Relaxed point defects in NaLiGe4O9 (Pca21)

Each is one defect in a periodic cell, named by the atoms that it adds and removes. Nearby atoms may have rearranged, and its site needn't be the most stable one. Unless it was free, the lattice is the bulk crystal's, which may come from another functional.

One O vacancy (Ge32Li8Na8O71), relaxed in HSE06:
119
Lattice="0 -9.3637 0 0 14.0455 9.3596 -15.9937 0 0" pbc="T T T"
O -11.857 -8.308 0.514
O -9.187 -8.275 0.476
O -3.868 -5.693 0.533
O -11.867 -3.614 0.522
O -3.865 -1.004 0.52
O -1.186 -5.69 0.571
O -9.176 -3.633 0.561
O -1.179 -1.022 0.583
O -13.812 -1.62 0.926
O -5.715 -7.784 1.009
O -5.699 -3.109 1.018
O -13.661 -6.182 1.052
O -10.588 -1.068 1.25
O -10.634 -5.762 1.277
O -2.621 -3.551 1.273
O -2.61 1.124 1.272
Ge -9.507 -2.351 1.684
Ge -1.528 -2.284 1.73
Ge -9.545 2.291 1.69
Ge -1.543 2.413 1.713
Li -12.245 -4.81 1.893
O -7.926 -1.601 1.949
O -7.97 -6.3 1.987
Li -4.221 -4.482 1.955
O -15.955 -3.054 2.04
Li -4.206 0.194 1.958
O -15.946 1.667 1.988
Li -11.718 0.175 2.235
Ge -6.424 -2.36 2.487
Ge -14.413 -2.273 2.463
Ge -6.442 2.322 2.482
Ge -14.421 2.387 2.473
O -13.413 -3.648 2.919
O -5.394 -1.033 2.911
O -13.376 1.077 2.869
O -5.412 3.652 2.906
O -10.188 1.554 3.163
O -10.073 -3 3.251
O -2.106 -1.645 3.294
O -2.094 3.031 3.293
O -6.841 -3.586 3.642
O -4.191 -3.559 3.619
O -12.187 -1.126 3.577
O -14.806 -1.048 3.623
O -6.841 1.094 3.641
O -4.191 1.122 3.616
O -14.756 3.622 3.659
Ge -11.45 2.51 4.26
Ge -11.267 -2.339 4.392
Ge -3.309 -2.314 4.431
Ge -13.463 0.015 4.42
Ge -5.518 0.034 4.438
Ge -3.303 2.36 4.43
Ge -5.513 4.714 4.439
Ge -13.612 4.796 4.513
Na -0.704 -0.103 4.594
Na -8.756 0.228 4.646
Na -0.758 4.589 4.62
Na -8.719 4.75 4.57
O -12.111 1.052 5.141
O -12.073 5.636 5.098
O -4.136 -1.01 5.212
O -14.804 1.056 5.206
O -4.121 3.675 5.203
O -6.822 -1.012 5.252
O -6.807 3.659 5.257
O -14.865 5.803 5.309
O -10.254 3.119 5.643
O -2.28 1.578 5.691
O -2.282 6.27 5.696
O -10.285 7.796 5.673
O -5.369 1.132 5.943
O -13.386 3.627 5.914
O -5.379 5.812 5.946
O -13.359 8.26 5.93
Ge -14.45 2.309 6.354
Ge -6.47 2.393 6.4
Ge -6.475 7.083 6.39
Li -11.67 4.424 6.538
Ge -14.503 7.082 6.455
O -0.036 3.068 6.64
Li -11.798 9.273 6.62
Li -3.808 9.558 6.644
O -8.033 1.619 6.679
Li -3.812 4.866 6.651
O -8.046 6.317 6.67
O -0.088 7.82 6.687
Ge -9.575 2.396 7.109
Ge -1.559 2.323 7.16
Ge -1.595 7.013 7.181
Ge -9.571 7.066 7.159
O -10.625 5.744 7.54
O -2.575 3.663 7.582
O -2.62 8.343 7.596
O -10.599 10.438 7.586
O -13.855 11.025 7.898
O -5.894 3.035 7.966
O -13.94 6.431 8.012
O -5.897 7.715 7.962
O -11.828 3.61 8.273
O -9.172 3.612 8.294
O -3.789 5.818 8.298
O -1.148 5.787 8.326
O -11.814 8.296 8.29
O -9.17 8.304 8.307
O -3.803 10.498 8.299
O -1.157 10.464 8.324
Ge -10.492 4.682 9.074
Ge -2.478 4.715 9.12
Ge -4.701 7.05 9.106
Ge -12.679 7.053 9.117
Ge -10.483 9.376 9.108
Ge -2.494 9.408 9.121
Ge -12.699 11.721 9.076
Ge -4.7 11.733 9.111
Na -7.308 4.585 9.254
Na -15.266 4.801 9.301
Na -7.298 9.268 9.26
Na -15.289 9.548 9.305
